Relaxed structures from a DFT study of Al on Hf's site in a stack of monoclinic HfO2(010) between TiN(001) electrodes

They can include metastable forms and reference structures, such as a clean host or a free molecule. Learned potentials proposed many of the starting structures, and made any amorphous part.

A periodic cell (AlHf55N60O112Ti60), relaxed in r2SCAN:
288
Lattice="10.59 0 0 3.6134 10.0883 0 0.1023 0.1834 29.9502" pbc="T T T"
Ti 7.379 0.65 0.043
Ti 3.294 1.375 0.023
N 10.065 4.466 0.003
Ti 8.028 4.887 0.022
N 5.96 5.294 0.024
N 12.421 6.145 0.028
Ti 6.284 7.395 0.024
Ti 8.653 9.086 0.002
N 6.58 9.467 0.02
N 9.416 0.233 0.068
N 5.311 1.076 0.066
Ti 9.703 2.353 0.071
Ti 5.707 3.166 0.055
Ti 1.482 4.1 0.065
N 10.712 8.653 0.07
Ti 4.478 9.828 0.068
Ti 12.698 8.238 0.169
N 7.378 0.667 2.138
N 3.268 1.495 2.086
Ti 1.212 1.915 2.096
N 9.747 2.357 2.121
Ti 7.697 2.779 2.129
N 5.64 3.185 2.106
Ti 3.583 3.617 2.071
N 1.525 4.02 2.114
Ti 10.067 4.466 2.117
N 8.007 4.874 2.106
Ti 5.954 5.293 2.113
N 3.897 5.705 2.097
Ti 12.421 6.109 2.145
N 10.372 6.552 2.129
Ti 8.318 6.969 2.118
N 6.271 7.377 2.104
Ti 4.226 7.788 2.102
N 12.737 8.229 2.136
N 8.624 9.064 2.13
Ti 6.586 9.472 2.13
N 4.513 9.9 2.117
Ti 9.428 0.266 2.157
Ti 5.318 1.069 2.155
Ti 10.657 8.646 2.17
N 9.433 0.242 4.239
N 5.322 1.083 4.242
Ti 3.266 1.505 4.216
N 1.214 1.919 4.204
Ti 9.748 2.348 4.226
N 7.69 2.768 4.238
Ti 5.633 3.195 4.196
N 3.582 3.598 4.213
Ti 1.525 4.026 4.217
N 5.95 5.278 4.232
Ti 3.9 5.693 4.243
N 12.429 6.123 4.25
Ti 6.263 7.371 4.244
N 4.207 7.798 4.216
N 6.571 9.481 4.238
Ti 4.513 9.899 4.218
Ti 7.383 0.668 4.266
N 10.06 4.447 4.251
Ti 8.006 4.868 4.251
Ti 10.366 6.546 4.283
N 8.318 6.963 4.253
Ti 12.735 8.227 4.252
N 10.681 8.652 4.271
Ti 8.631 9.051 4.266
Ti 9.448 0.248 6.33
Ti 5.322 1.107 6.328
N 3.267 1.494 6.327
Ti 1.227 1.931 6.296
N 9.745 2.341 6.334
Ti 7.668 2.775 6.344
Ti 3.583 3.582 6.335
N 1.529 4.018 6.345
N 3.891 5.691 6.347
N 6.26 7.365 6.343
Ti 4.211 7.789 6.323
N 12.742 8.228 6.345
N 4.518 9.901 6.322
N 7.383 0.668 6.373
N 5.626 3.18 6.382
Ti 10.058 4.437 6.399
N 7.996 4.856 6.365
Ti 5.94 5.253 6.352
Ti 12.426 6.115 6.368
N 10.375 6.542 6.368
Ti 8.322 6.95 6.4
Ti 10.67 8.649 6.398
N 8.627 9.073 6.361
Ti 6.575 9.476 6.356
Ti 7.388 0.781 8.431
Ti 3.252 1.507 8.4
N 1.225 1.92 8.373
Ti 9.8 2.275 8.391
Ti 1.554 3.978 8.403
Ti 7.924 4.758 8.421
Ti 3.9 5.684 8.416
Ti 10.417 6.522 8.395
Ti 6.193 7.345 8.391
N 4.207 7.796 8.401
Ti 12.817 8.271 8.387
Ti 8.609 9.154 8.381
Ti 4.511 9.913 8.381
N 9.462 0.241 8.475
N 5.326 1.086 8.457
N 7.663 2.766 8.459
N 3.547 3.576 8.45
N 6.569 9.447 8.537
N 10.05 4.425 8.593
N 5.932 5.253 8.55
N 12.435 6.15 8.554
N 8.345 6.948 8.555
N 10.665 8.67 8.558
Ti 5.559 3.143 8.661
O 3.229 1.298 10.441
O 7.713 0.62 10.542
O 9.912 2.244 10.473
O 3.858 5.666 10.497
O 6.378 7.304 10.511
O 4.51 9.881 10.456
O 5.198 3.343 10.618
O 12.107 4.235 10.622
O 7.967 4.906 10.604
O 12.646 8.334 10.565
O 10.438 6.561 10.681
Hf 8.33 6.882 10.734
Hf 10.645 8.934 10.731
O 8.576 8.966 10.701
Hf 10.007 4.139 10.796
Hf 6.409 9.475 10.796
Hf 12.635 6.29 10.916
Hf 9.7 0.325 11.18
Hf 5.699 5.216 11.309
Hf 3.181 2.982 11.445
O 1.576 2.513 12.616
O 5.248 6.654 12.627
O 9.67 4.193 12.802
O 10.965 8.966 12.789
O 6.28 9.331 12.837
O 9.268 1.364 12.915
O 4.15 1.722 12.927
O 4.058 4.248 12.873
O 6.69 4.263 12.943
O 12.579 6.157 12.882
O 8.507 6.809 12.859
O 3.338 9.104 12.861
Hf 4.793 8.05 13.817
Hf 10.699 2.711 13.85
Hf 5.352 3.048 14.005
Hf 9.878 7.811 14.026
Hf 8.193 5.013 14.168
Hf 3.706 0.294 14.306
Hf 12.679 9.954 14.297
Hf 2.873 5.166 14.375
O 5.521 1.194 14.918
O 10.716 1.033 14.991
O 9.947 6.11 14.963
O 1.404 3.854 15.076
O 4.491 6.254 15.05
O 8.572 8.849 15.163
O 9.386 3.707 15.372
O 6.782 3.77 15.394
O 11.227 8.742 15.388
O 5.978 8.894 15.351
O 3.315 8.709 15.465
O 4.091 3.706 15.562
O 7.28 6.266 15.587
O 8.151 1.14 15.696
O 2.787 1.308 15.704
O 12.544 6.244 15.801
Hf 6.455 0.159 16.4
Hf 10.93 5.082 16.426
Hf 5.557 5.199 16.446
Hf 4.72 10.168 16.476
Hf 7.323 7.918 16.819
Al 2.779 2.7 16.908
Hf 8.189 2.869 16.854
Hf 12.616 7.912 16.936
O 1.187 1.826 17.505
O 6.473 1.826 17.538
O 5.651 6.934 17.535
O 10.906 6.829 17.589
O 1.844 4.157 17.803
O 8.753 9.31 17.783
O 9.682 4.258 17.91
O 3.463 9.332 17.948
O 7.042 4.279 17.956
O 4.494 4.466 18.049
O 11.391 9.329 17.997
O 6.133 9.354 17.954
O 3.794 1.945 18.243
O 9.115 1.822 18.327
O 8.266 6.864 18.291
O 2.98 6.878 18.367
Hf 10.88 2.875 18.976
Hf 5.554 2.952 18.975
Hf 4.698 7.943 19.046
Hf 9.958 7.941 18.991
Hf 3.781 0.196 19.373
Hf 2.998 5.105 19.389
Hf 8.265 5.126 19.445
Hf 12.678 10.206 19.454
O 5.508 1.199 20.095
O 10.806 1.172 20.095
O 9.953 6.234 20.14
O 4.669 6.244 20.16
O 1.546 3.784 20.406
O 6.844 3.768 20.478
O 11.242 8.812 20.499
O 5.96 8.853 20.461
O 8.597 8.855 20.509
O 9.485 3.747 20.558
O 4.201 3.771 20.598
O 3.312 8.827 20.564
O 2.872 1.191 20.88
O 7.301 6.229 20.865
O 12.642 6.211 20.913
O 8.155 1.172 20.952
Hf 10.917 5.156 21.548
Hf 6.417 0.148 21.582
Hf 1.126 0.169 21.578
Hf 5.62 5.162 21.589
Hf 2.92 2.871 22.037
Hf 7.323 7.944 21.963
Hf 12.629 7.931 22
Hf 8.237 2.878 22.089
O 1.17 1.89 22.676
O 5.607 6.903 22.712
O 6.47 1.812 22.817
O 10.949 6.833 22.75
O 9.624 4.363 23.03
O 1.766 4.277 23.082
O 4.339 4.303 23.12
O 6.959 4.262 23.099
O 11.411 9.316 23.109
O 3.458 9.418 23.051
O 6.136 9.365 23.065
O 8.739 9.362 23.075
O 8.267 6.881 23.413
O 9.282 1.845 23.534
O 3.756 1.847 23.592
O 2.973 6.977 23.574
Hf 9.954 7.922 24.144
Hf 4.721 8.122 24.136
Hf 10.894 3.06 24.188
Hf 5.486 2.914 24.256
Hf 3.017 5.229 24.533
Hf 8.188 5.168 24.571
Hf 7.357 10.088 24.615
Hf 12.619 10.116 24.626
O 5.205 1.263 25.525
O 11.875 4.813 25.455
O 4.74 6.577 25.525
O 0.926 1.862 25.634
O 9.377 3.789 25.624
O 6.808 3.936 25.598
O 9.63 6.363 25.573
O 8.567 8.731 25.588
O 11.156 8.892 25.563
O 5.872 9.075 25.61
O 4.149 3.982 25.727
O 3.303 8.88 25.681
O 7.972 1.362 25.752
Hf 10.009 10.159 26.615
Hf 6.034 5.439 26.906
Hf 10.537 4.871 27.022
Hf 7.92 2.87 27.197
Hf 8.498 7.274 27.216
Hf 4.579 8.148 27.181
Hf 1.163 1.831 27.614
O 8.129 5.071 27.735
O 3.188 1.819 27.808
Hf 3.723 3.748 27.762
O 6.442 7.366 27.753
O 9.88 2.801 27.884
O 5.841 3.517 27.89
O 1.645 4.037 27.882
O 4.125 5.93 27.855
O 10.385 6.65 27.932
O 4.501 9.991 27.94
O 8.915 9.158 27.985
O 7.344 1.085 28.055
N 4.284 7.992 29.783
N 1.289 2.063 29.895
N 7.809 2.973 29.909
N 3.692 3.79 29.889
Ti 3.997 5.982 29.944
Ti 10.497 6.747 29.939
N 8.422 7.153 29.884

A periodic cell (AlHf55N60O112Ti60), relaxed in r2SCAN:
288
Lattice="10.59 0 0 3.6134 10.0883 0 0.1023 0.1834 29.9502" pbc="T T T"
Ti 7.37 0.657 0.043
Ti 3.285 1.382 0.026
N 10.056 4.47 0.013
Ti 8.019 4.889 0.022
N 5.952 5.299 0.035
N 12.413 6.151 0.033
Ti 6.277 7.397 0.028
Ti 8.643 9.091 0.002
N 6.571 9.472 0.026
N 9.407 0.237 0.073
N 5.301 1.081 0.073
Ti 9.693 2.358 0.075
Ti 5.696 3.172 0.057
Ti 1.475 4.105 0.069
N 10.703 8.658 0.076
Ti 4.47 9.829 0.074
Ti 12.69 8.242 0.175
N 7.368 0.673 2.141
N 3.257 1.501 2.092
Ti 1.202 1.921 2.102
N 9.736 2.363 2.124
Ti 7.686 2.786 2.135
N 5.629 3.192 2.112
Ti 3.573 3.624 2.076
N 1.515 4.026 2.118
Ti 10.056 4.473 2.123
N 7.996 4.88 2.11
Ti 5.943 5.299 2.119
N 3.887 5.711 2.104
Ti 12.412 6.114 2.15
N 10.362 6.559 2.132
Ti 8.307 6.975 2.123
N 6.261 7.384 2.111
Ti 4.216 7.793 2.111
N 12.727 8.235 2.142
N 8.614 9.071 2.133
Ti 6.576 9.478 2.135
N 4.503 9.905 2.123
Ti 9.417 0.272 2.162
Ti 5.307 1.077 2.16
Ti 10.646 8.652 2.174
N 9.421 0.251 4.242
N 5.31 1.091 4.247
Ti 3.254 1.513 4.222
N 1.202 1.927 4.208
Ti 9.735 2.356 4.228
N 7.678 2.777 4.241
Ti 5.619 3.204 4.205
N 3.57 3.606 4.224
Ti 1.515 4.034 4.224
N 5.936 5.287 4.24
N 4.195 7.805 4.226
N 6.559 9.489 4.245
Ti 4.502 9.905 4.224
Ti 7.371 0.676 4.269
N 10.046 4.456 4.252
Ti 7.992 4.877 4.257
Ti 3.888 5.7 4.255
N 12.417 6.131 4.255
Ti 10.354 6.555 4.286
N 8.305 6.972 4.257
Ti 6.249 7.38 4.252
Ti 12.725 8.234 4.256
N 10.669 8.661 4.273
Ti 8.619 9.06 4.27
Ti 9.436 0.257 6.331
Ti 5.309 1.116 6.331
N 3.254 1.505 6.333
Ti 1.214 1.939 6.297
N 9.731 2.352 6.332
Ti 7.653 2.786 6.344
N 1.514 4.028 6.342
Ti 4.198 7.796 6.338
N 12.73 8.238 6.347
N 4.505 9.909 6.327
N 7.37 0.679 6.373
N 5.611 3.192 6.389
Ti 3.568 3.589 6.351
Ti 10.043 4.449 6.395
N 7.98 4.869 6.366
Ti 5.924 5.266 6.363
N 3.876 5.698 6.358
Ti 12.411 6.128 6.375
N 10.36 6.555 6.369
Ti 8.307 6.964 6.404
N 6.245 7.376 6.355
Ti 10.658 8.662 6.399
N 8.614 9.084 6.363
Ti 6.562 9.488 6.367
Ti 7.378 0.794 8.43
Ti 3.241 1.517 8.406
N 1.207 1.931 8.37
Ti 9.78 2.286 8.386
Ti 1.512 3.99 8.389
Ti 7.91 4.78 8.417
Ti 3.881 5.681 8.418
Ti 10.398 6.543 8.395
Ti 6.177 7.359 8.41
N 4.191 7.799 8.427
Ti 12.804 8.289 8.387
Ti 8.601 9.166 8.383
Ti 4.497 9.928 8.386
N 9.45 0.253 8.471
N 5.316 1.098 8.458
N 7.653 2.782 8.46
N 3.519 3.578 8.5
N 10.026 4.444 8.578
N 5.913 5.271 8.564
N 12.419 6.164 8.556
N 8.328 6.967 8.559
N 10.655 8.687 8.561
N 6.558 9.468 8.553
Ti 5.565 3.149 8.657
O 7.71 0.65 10.537
O 3.225 1.375 10.474
O 9.906 2.258 10.461
O 3.781 5.49 10.545
O 6.366 7.321 10.537
O 4.511 9.912 10.456
O 5.253 3.346 10.61
O 12.035 4.264 10.588
O 7.954 4.936 10.602
O 12.636 8.357 10.561
O 10.428 6.588 10.675
Hf 8.32 6.918 10.749
O 8.566 8.993 10.689
Hf 10.629 8.975 10.739
Hf 9.952 4.151 10.786
Hf 6.418 9.543 10.784
Hf 12.597 6.329 10.895
Hf 9.699 0.336 11.181
Hf 3.166 3.188 11.241
Hf 5.713 5.234 11.311
O 1.765 2.541 12.624
O 5.127 6.632 12.607
O 9.734 4.189 12.796
O 10.996 8.985 12.776
O 6.244 9.317 12.822
O 9.333 1.389 12.889
O 4.091 4.111 12.87
O 6.735 4.295 12.918
O 12.586 6.143 12.851
O 8.533 6.837 12.854
O 3.333 9.121 12.864
O 4.668 1.413 12.997
Hf 10.807 2.722 13.826
Hf 4.764 8.049 13.837
Hf 5.45 2.999 13.919
Hf 9.931 7.817 14.025
Hf 8.252 5.015 14.19
Hf 3.702 0.21 14.265
Hf 2.883 5.167 14.348
Hf 12.685 10 14.302
O 11.979 3.937 15.005
O 9.947 6.126 14.965
O 10.613 1.104 15.065
O 4.5 6.262 15.055
O 8.636 8.924 15.107
O 9.411 3.695 15.35
O 6.799 3.776 15.375
O 3.311 8.734 15.449
O 11.25 8.767 15.391
O 5.986 8.867 15.363
O 7.958 1.222 15.528
O 2.624 1.319 15.515
O 5.109 1.409 15.534
O 4.153 3.733 15.458
O 7.298 6.268 15.582
O 12.572 6.24 15.792
Hf 5.573 5.199 16.433
Hf 1.097 0.153 16.517
Hf 6.475 0.15 16.472
Al 3.748 2.284 16.47
Hf 10.954 5.062 16.454
Hf 7.314 7.903 16.832
Hf 8.192 2.883 16.852
Hf 12.629 7.903 16.926
O 5.663 6.901 17.544
O 10.867 6.883 17.519
O 1.197 1.749 17.637
O 6.596 1.781 17.676
O 8.75 9.264 17.789
O 9.592 4.24 17.877
O 4.445 4.349 17.971
O 7.008 4.276 17.953
O 12.162 4.385 18.012
O 3.458 9.304 17.95
O 6.137 9.329 17.953
O 11.395 9.341 17.988
O 3.947 1.799 18.145
O 9.161 1.783 18.258
O 8.251 6.851 18.31
O 2.98 6.857 18.361
Hf 10.903 2.886 18.944
Hf 5.583 2.937 19.017
Hf 4.689 7.921 19.043
Hf 9.968 7.913 18.985
Hf 3.787 0.141 19.394
Hf 9.081 0.131 19.449
Hf 2.964 5.06 19.36
Hf 8.27 5.11 19.437
O 5.48 1.189 20.147
O 4.69 6.205 20.127
O 9.973 6.207 20.118
O 10.762 1.187 20.155
O 1.566 3.718 20.486
O 6.857 3.754 20.489
O 5.96 8.827 20.465
O 8.598 8.831 20.515
O 11.247 8.799 20.493
O 4.211 3.736 20.576
O 9.481 3.746 20.565
O 3.317 8.804 20.558
O 2.855 1.18 20.85
O 8.134 1.173 20.935
O 7.313 6.206 20.882
O 12.65 6.181 20.91
Hf 10.924 5.126 21.54
Hf 1.12 0.161 21.567
Hf 5.615 5.154 21.578
Hf 10.037 10.218 21.585
Hf 2.914 2.858 22.02
Hf 7.323 7.922 21.965
Hf 12.629 7.908 21.983
Hf 8.243 2.866 22.086
O 1.196 1.851 22.716
O 10.946 6.813 22.743
O 5.598 6.887 22.707
O 6.49 1.788 22.836
O 9.63 4.346 23.04
O 3.456 9.401 23.046
O 6.961 4.244 23.101
O 1.767 4.254 23.102
O 4.339 4.286 23.109
O 6.143 9.343 23.068
O 8.745 9.342 23.08
O 11.415 9.292 23.106
O 8.263 6.867 23.425
O 9.292 1.826 23.533
O 3.775 1.825 23.584
O 2.972 6.964 23.572
Hf 9.958 7.902 24.14
Hf 4.72 8.111 24.123
Hf 5.489 2.896 24.243
Hf 10.901 3.036 24.184
Hf 3.015 5.216 24.525
Hf 8.191 5.147 24.565
Hf 7.364 10.076 24.605
Hf 12.616 10.098 24.613
O 5.207 1.255 25.532
O 11.883 4.824 25.469
O 4.749 6.575 25.525
O 9.379 3.775 25.632
O 6.808 3.927 25.601
O 9.628 6.349 25.578
O 8.57 8.72 25.592
O 11.155 8.879 25.561
O 5.87 9.067 25.612
O 0.943 1.869 25.652
O 4.151 3.981 25.731
O 3.303 8.874 25.677
O 7.979 1.346 25.758
Hf 10.011 10.149 26.612
Hf 6.029 5.434 26.899
Hf 10.537 4.872 27.015
Hf 7.919 2.864 27.19
Hf 8.493 7.27 27.21
Hf 4.589 8.158 27.158
Hf 1.158 1.833 27.623
O 8.12 5.068 27.741
O 3.184 1.823 27.827
Hf 3.718 3.753 27.759
O 6.44 7.361 27.758
O 9.874 2.798 27.895
O 5.834 3.519 27.898
O 1.638 4.037 27.895
O 4.122 5.933 27.862
O 10.377 6.648 27.938
O 4.495 9.99 27.947
O 8.911 9.154 27.988
O 7.332 1.087 28.059
N 4.277 7.996 29.804
N 1.281 2.067 29.907
N 7.8 2.976 29.918
N 3.684 3.796 29.894
Ti 3.989 5.988 29.944
Ti 10.486 6.751 29.939
N 8.413 7.156 29.895

A periodic cell (AlHf55N60O112Ti60), relaxed in HSE06:
288
Lattice="10.59 0 0 3.6134 10.0883 0 0.1023 0.1834 29.9502" pbc="T T T"
Ti 3.302 1.352 0.048
N 10.062 4.471 0.022
Ti 3.908 5.826 0.02
Ti 10.385 6.561 0.007
Ti 8.66 9.079 0.032
N 6.58 9.473 0.048
N 9.414 0.228 0.098
Ti 7.377 0.649 0.062
N 5.301 1.073 0.093
Ti 9.68 2.355 0.111
Ti 5.722 3.176 0.094
Ti 12.064 4.12 0.105
Ti 8.035 4.89 0.057
N 5.958 5.296 0.063
N 12.418 6.147 0.055
Ti 6.28 7.389 0.068
N 10.713 8.649 0.101
Ti 4.473 9.805 0.101
Ti 12.694 8.236 0.213
N 7.376 0.665 2.144
N 3.268 1.493 2.088
Ti 1.217 1.918 2.116
N 9.748 2.357 2.134
Ti 7.695 2.779 2.139
N 5.638 3.185 2.115
Ti 3.577 3.627 2.084
N 1.524 4.016 2.128
Ti 10.075 4.47 2.123
N 8.007 4.873 2.121
Ti 5.956 5.292 2.138
N 3.899 5.703 2.109
N 10.373 6.551 2.141
Ti 8.318 6.974 2.141
N 6.274 7.373 2.126
Ti 4.233 7.786 2.107
N 8.621 9.063 2.142
N 4.511 9.902 2.13
Ti 9.42 0.272 2.179
Ti 5.315 1.062 2.18
Ti 12.416 6.098 2.165
N 12.734 8.23 2.157
Ti 10.642 8.638 2.189
Ti 6.597 9.463 2.155
N 9.432 0.24 4.235
N 5.323 1.08 4.24
Ti 3.257 1.509 4.225
N 1.213 1.916 4.201
Ti 9.748 2.343 4.214
N 7.692 2.765 4.24
Ti 5.643 3.208 4.176
N 3.584 3.594 4.208
Ti 1.519 4.032 4.197
N 5.95 5.276 4.229
N 12.43 6.121 4.249
N 4.205 7.796 4.222
N 6.569 9.481 4.236
Ti 4.493 9.887 4.222
Ti 7.404 0.672 4.283
N 10.061 4.444 4.252
Ti 8.011 4.859 4.267
Ti 3.901 5.695 4.259
Ti 10.369 6.536 4.307
N 8.319 6.96 4.255
Ti 6.252 7.356 4.25
Ti 12.739 8.227 4.257
N 10.68 8.652 4.268
Ti 8.638 9.036 4.262
Ti 9.45 0.246 6.308
Ti 5.316 1.11 6.293
N 3.267 1.491 6.316
Ti 1.241 1.94 6.264
N 9.747 2.337 6.319
Ti 7.662 2.775 6.331
Ti 3.586 3.578 6.31
N 1.534 4.011 6.329
Ti 5.946 5.246 6.333
N 3.891 5.688 6.334
N 10.374 6.538 6.349
N 6.261 7.358 6.331
Ti 4.217 7.778 6.314
N 12.743 8.225 6.331
N 8.628 9.071 6.345
Ti 6.593 9.468 6.338
N 4.522 9.897 6.31
N 7.384 0.661 6.361
N 5.626 3.179 6.367
Ti 10.064 4.439 6.397
N 7.997 4.851 6.35
Ti 12.416 6.102 6.351
Ti 8.327 6.942 6.385
Ti 10.651 8.637 6.386
N 1.229 1.923 8.344
Ti 8.605 9.166 8.348
Ti 4.511 9.916 8.347
N 9.463 0.235 8.448
Ti 7.392 0.792 8.39
N 5.331 1.073 8.425
Ti 3.255 1.516 8.369
Ti 9.818 2.249 8.36
N 7.665 2.759 8.438
N 3.542 3.572 8.422
Ti 1.559 3.953 8.376
Ti 7.908 4.729 8.385
Ti 3.909 5.66 8.379
Ti 10.425 6.514 8.354
Ti 6.176 7.346 8.357
N 4.208 7.791 8.383
Ti 12.844 8.287 8.351
N 5.933 5.249 8.52
N 12.434 6.146 8.526
N 8.352 6.943 8.527
N 10.663 8.661 8.526
N 6.575 9.439 8.515
Ti 5.547 3.142 8.649
N 10.053 4.416 8.57
O 3.226 1.296 10.41
O 9.913 2.233 10.436
O 4.513 9.879 10.421
O 7.723 0.607 10.507
O 3.861 5.666 10.456
O 6.381 7.299 10.481
O 12.645 8.328 10.533
O 5.194 3.346 10.584
O 12.11 4.223 10.584
O 7.972 4.9 10.571
O 10.438 6.556 10.644
Hf 8.332 6.872 10.686
Hf 10.646 8.925 10.692
O 8.575 8.955 10.658
Hf 10.006 4.128 10.762
Hf 6.411 9.47 10.768
Hf 12.636 6.28 10.873
Hf 9.703 0.318 11.154
Hf 5.685 5.219 11.296
Hf 3.181 2.967 11.44
O 1.576 2.527 12.605
O 5.243 6.665 12.605
O 4.069 4.248 12.846
O 9.664 4.184 12.778
O 12.591 6.13 12.84
O 8.518 6.807 12.835
O 10.941 8.949 12.752
O 6.288 9.34 12.822
O 9.285 1.358 12.894
O 4.149 1.727 12.92
O 6.689 4.269 12.929
O 3.335 9.101 12.854
Hf 10.697 2.723 13.838
Hf 4.799 8.056 13.802
Hf 5.356 3.055 13.994
Hf 9.871 7.818 14.009
Hf 8.197 5.024 14.146
Hf 3.699 0.305 14.304
Hf 12.693 9.969 14.291
Hf 2.876 5.17 14.353
O 5.511 1.2 14.914
O 10.711 1.047 14.99
O 9.936 6.118 14.953
O 4.486 6.269 15.035
O 11.986 3.872 15.056
O 8.569 8.859 15.153
O 5.978 8.912 15.342
O 9.382 3.717 15.358
O 6.782 3.783 15.384
O 11.23 8.758 15.368
O 4.102 3.73 15.53
O 3.318 8.727 15.463
O 7.27 6.272 15.576
O 8.142 1.15 15.684
O 2.782 1.321 15.709
O 12.537 6.25 15.78
Hf 6.456 0.165 16.393
Hf 10.929 5.089 16.411
Hf 5.552 5.206 16.433
Hf 4.72 10.174 16.476
Hf 8.185 2.875 16.845
Hf 7.32 7.918 16.813
Al 2.767 2.688 16.934
Hf 12.616 7.91 16.926
O 1.189 1.818 17.523
O 6.478 1.828 17.538
O 5.653 6.935 17.531
O 10.911 6.831 17.581
O 1.84 4.15 17.8
O 8.754 9.305 17.779
O 9.682 4.256 17.901
O 3.463 9.328 17.947
O 7.04 4.275 17.956
O 4.491 4.456 18.042
O 6.133 9.349 17.953
O 11.393 9.323 17.988
O 3.798 1.942 18.249
O 9.117 1.825 18.321
O 8.269 6.867 18.287
O 2.985 6.876 18.358
Hf 10.87 2.878 18.982
Hf 5.553 2.951 18.975
Hf 4.695 7.939 19.046
Hf 9.957 7.938 18.988
Hf 3.781 0.192 19.378
Hf 3.001 5.107 19.387
Hf 8.264 5.13 19.442
Hf 9.064 0.122 19.45
O 5.5 1.199 20.101
O 10.792 1.178 20.107
O 9.948 6.234 20.14
O 4.663 6.241 20.163
O 1.542 3.79 20.41
O 6.841 3.775 20.483
O 11.241 8.822 20.496
O 5.958 8.857 20.464
O 8.596 8.859 20.513
O 4.198 3.777 20.604
O 9.48 3.756 20.559
O 3.31 8.832 20.561
O 2.863 1.192 20.882
O 7.294 6.228 20.866
O 12.634 6.211 20.911
O 8.15 1.175 20.955
Hf 1.124 0.172 21.581
Hf 6.42 0.152 21.587
Hf 5.62 5.16 21.595
Hf 10.916 5.159 21.554
Hf 2.916 2.868 22.045
Hf 7.321 7.937 21.967
Hf 12.627 7.929 22.001
Hf 8.237 2.876 22.1
O 1.179 1.883 22.695
O 5.614 6.899 22.72
O 6.48 1.811 22.829
O 10.954 6.833 22.756
O 9.629 4.349 23.036
O 3.456 9.407 23.049
O 1.766 4.269 23.099
O 4.341 4.293 23.132
O 6.96 4.256 23.114
O 11.408 9.308 23.113
O 6.135 9.356 23.071
O 8.739 9.353 23.082
O 8.275 6.878 23.419
O 3.768 1.843 23.597
O 9.286 1.841 23.554
O 2.981 6.97 23.571
Hf 4.716 8.119 24.138
Hf 10.896 3.056 24.208
Hf 9.952 7.918 24.155
Hf 5.488 2.911 24.272
Hf 3.023 5.229 24.546
Hf 8.187 5.171 24.591
Hf 7.367 10.083 24.613
Hf 12.61 10.115 24.634
O 5.205 1.256 25.535
O 11.889 4.831 25.479
O 4.722 6.594 25.548
O 9.385 3.798 25.643
O 6.817 3.923 25.618
O 9.629 6.366 25.591
O 8.575 8.737 25.603
O 11.152 8.897 25.569
O 5.876 9.072 25.615
O 0.946 1.905 25.678
O 3.313 8.898 25.68
O 7.979 1.349 25.79
O 4.164 3.999 25.752
Hf 10.008 10.156 26.636
Hf 6.032 5.436 26.915
Hf 10.544 4.872 27.039
Hf 7.92 2.873 27.228
Hf 8.493 7.268 27.231
Hf 4.606 8.17 27.174
Hf 1.161 1.843 27.665
Hf 3.722 3.76 27.803
O 8.121 5.069 27.761
O 6.441 7.363 27.773
O 3.188 1.831 27.865
O 9.878 2.809 27.914
O 5.839 3.53 27.92
O 1.643 4.04 27.915
O 4.139 5.929 27.889
O 10.374 6.644 27.96
O 8.922 9.146 28.01
O 4.505 9.993 27.97
O 7.329 1.089 28.085
N 4.28 7.995 29.817
N 1.288 2.061 29.928
N 7.807 2.973 29.928
N 3.69 3.795 29.918
N 8.424 7.149 29.92
